Relaxed structures: Ia-3 Y2O3(110) on R-3m NaInS2(10-11)

2 cells of Y2O3(110) on 6 of NaInS2(10-11), with [1-11] along [2-31-1]; the film is strained by +0.4% and −4.4% in the plane and +1.9% along its normal. The learned potential PET-MAD placed the film on the substrate, for up to three pairs of terminations. DFT then relaxed up to 6 Å on each side of the interface, with the rest of the substrate held and the rest of the film rigid, and the same atoms of each slab alone.

The strained slab of Ia-3 Y2O3(110) alone (120 O and 80 Y atoms), relaxed in r2SCAN+rVV10:
200
Lattice="-5.7114 -6.6571 0 11.4229 -13.3142 0 0 0 30.72" pbc="T T F"
O 6.472 -12.777 6.639
O 9.659 -11.29 6.596
O -2.096 -9.449 6.638
O 1.092 -7.962 6.596
Y -1.826 -2.501 6.65
Y 1.03 -12.487 6.65
O 2.437 -10.839 6.728
O -0.418 -0.853 6.728
O 7.907 -17.151 6.76
O 5.051 -7.166 6.76
Y 5.773 -16.909 6.855
Y 4.382 -11.976 6.864
Y 2.917 -6.923 6.855
Y 1.526 -1.99 6.864
O 2.766 -13.614 6.975
O 5.475 -10.167 6.963
O -3.092 -6.838 6.963
O -0.09 -3.628 6.975
Y 7.564 -10.891 7.066
Y -1.004 -7.563 7.066
O 5.333 -15.418 8.295
Y 10.088 -12.911 8.259
Y 1.521 -9.583 8.259
O 2.477 -5.433 8.295
O 8.765 -14.797 8.381
O 0.198 -11.469 8.381
Y 5.343 -8.693 8.521
Y -3.224 -5.364 8.521
O 5.989 -18.119 8.628
Y 6.733 -13.71 8.615
Y -1.834 -10.382 8.615
O 7.504 -9.262 8.619
O 3.133 -8.134 8.628
O -1.063 -5.934 8.619
Y 3.377 -14.486 8.933
O 4.728 -12.638 8.936
O 8.094 -11.99 8.938
O -0.474 -8.662 8.938
Y 0.521 -4.5 8.933
O 1.873 -2.653 8.936
Y 5.869 -16.592 10.3
Y 3.013 -6.606 10.3
O 10.662 -13.718 10.351
O 2.095 -10.39 10.351
O 5.467 -10.093 10.378
O 5.186 -7.324 10.417
O -3.1 -6.764 10.378
O -3.381 -3.995 10.417
Y 9.124 -15.42 10.534
Y 0.557 -12.092 10.534
O 2.439 -13.311 10.64
Y 7.652 -10.485 10.558
Y -0.915 -7.157 10.558
O -0.416 -3.325 10.64
O 3.785 -15.887 10.732
O 6.916 -14.679 10.676
O -1.651 -11.351 10.676
O 0.929 -5.902 10.732
Y 3.975 -11.617 10.794
Y 1.119 -1.632 10.794
O 8.238 -11.968 12.123
O -0.329 -8.64 12.123
O 5.838 -17.651 12.226
Y 5.093 -8.688 12.195
O 2.982 -7.666 12.226
Y -3.474 -5.359 12.195
O 4.837 -13.045 12.335
O 1.981 -3.06 12.335
Y 3.161 -14.515 12.44
Y 10.301 -12.849 12.442
Y 1.734 -9.52 12.442
Y 0.306 -4.529 12.44
O 7.197 -9.324 12.545
O -1.37 -5.996 12.545
O 9.053 -14.702 12.658
Y 6.942 -13.683 12.686
O 0.486 -11.374 12.658
Y -1.625 -10.354 12.686
O 3.797 -10.401 12.76
O -4.771 -7.073 12.76
Y 8.05 -10.732 14.088
Y -0.517 -7.404 14.088
O 2.543 -13.159 14.17
O 5.11 -7.712 14.217
O -3.457 -4.383 14.217
O -0.313 -3.173 14.17
O 3.878 -15.712 14.251
Y 4.362 -11.89 14.332
O 1.022 -5.727 14.251
Y 1.507 -1.905 14.332
Y 5.768 -16.932 14.365
Y 2.912 -6.946 14.365
O 6.847 -15.042 14.455
O 6.555 -12.262 14.49
O 9.933 -11.948 14.511
O -2.012 -8.934 14.49
O 1.366 -8.62 14.511
O 3.992 -5.056 14.455
Y 9.035 -15.783 14.611
Y 0.468 -12.455 14.611
O 3.913 -10.404 15.931
O -4.654 -7.076 15.931
Y 2.935 -14.571 15.981
O 7.317 -9.769 15.997
O -1.25 -6.441 15.997
Y 0.079 -4.586 15.981
O 8.917 -14.23 16.217
O 0.35 -10.902 16.217
Y 6.732 -13.683 16.255
O 4.548 -13.14 16.293
Y -1.835 -10.354 16.255
Y 5.301 -8.69 16.256
Y -3.266 -5.361 16.256
O 1.692 -3.154 16.293
O 6.143 -17.597 16.513
Y 10.525 -12.793 16.529
Y 1.958 -9.465 16.529
O 3.287 -7.612 16.513
O 0.98 -13.635 16.581
O -1.876 -3.649 16.581
Y 4.426 -11.586 17.897
Y -4.141 -8.257 17.897
O 3.528 -15.413 18
O 6.908 -15.102 18.02
O 0.672 -5.428 18
O 4.052 -5.116 18.02
O 6.616 -12.322 18.053
Y 7.692 -10.43 18.146
O -1.951 -8.993 18.053
Y -0.875 -7.102 18.146
Y 9.099 -15.476 18.177
Y 0.532 -12.148 18.177
O 9.583 -11.651 18.26
O 2.352 -10.878 18.34
O 5.497 -9.67 18.295
O 1.016 -8.322 18.26
O -3.07 -6.341 18.295
O -0.504 -0.893 18.34
Y 5.41 -16.629 18.422
Y 2.554 -6.644 18.422
O 1.09 -13.641 19.738
O -1.765 -3.655 19.738
Y 6.516 -13.675 19.832
Y -2.051 -10.347 19.832
O 4.409 -12.657 19.855
O 1.553 -2.671 19.855
O 6.266 -18.039 19.967
O 3.41 -8.054 19.967
Y 3.165 -14.524 20.056
Y 10.295 -12.838 20.06
Y 1.728 -9.509 20.06
Y 0.31 -4.539 20.056
O 8.619 -14.309 20.156
O 0.052 -10.98 20.156
O 7.628 -9.722 20.309
Y 5.521 -8.691 20.282
O -0.939 -6.393 20.309
Y -3.046 -5.362 20.282
O 5.229 -15.409 20.4
O 2.373 -5.424 20.4
Y 0.888 -12.356 21.716
Y -1.968 -2.37 21.716
O 6.533 -12.664 21.845
O 9.672 -11.498 21.827
O 2.437 -10.724 21.834
O -2.034 -9.336 21.845
O 1.105 -8.169 21.827
O -0.419 -0.738 21.834
Y 5.768 -16.893 22.045
Y 4.329 -11.911 22.006
Y 2.912 -6.907 22.045
Y 1.473 -1.926 22.006
O 7.974 -17.262 22.106
O 2.791 -13.62 22.107
O 5.438 -10.02 22.113
O 5.119 -7.276 22.106
O -3.129 -6.691 22.113
O -0.065 -3.635 22.107
Y 7.625 -10.731 22.397
Y -0.942 -7.402 22.397
O 5.254 -15.362 23.51
O 8.672 -14.717 23.517
O 0.105 -11.389 23.517
O 2.398 -5.377 23.51
Y 9.985 -12.883 23.557
Y 1.417 -9.555 23.557
Y 5.279 -8.641 23.722
Y -3.288 -5.313 23.722
Y 6.73 -13.637 23.781
Y -1.837 -10.308 23.781
O 6.042 -18.372 23.924
O 3.187 -8.386 23.924
Y 3.447 -14.422 23.992
O 7.409 -9.05 23.962
O -1.158 -5.721 23.962
Y 0.592 -4.437 23.992
O 4.658 -12.63 24.088
O 8.103 -12.011 24.13
O -0.464 -8.682 24.13
O 1.802 -2.644 24.088
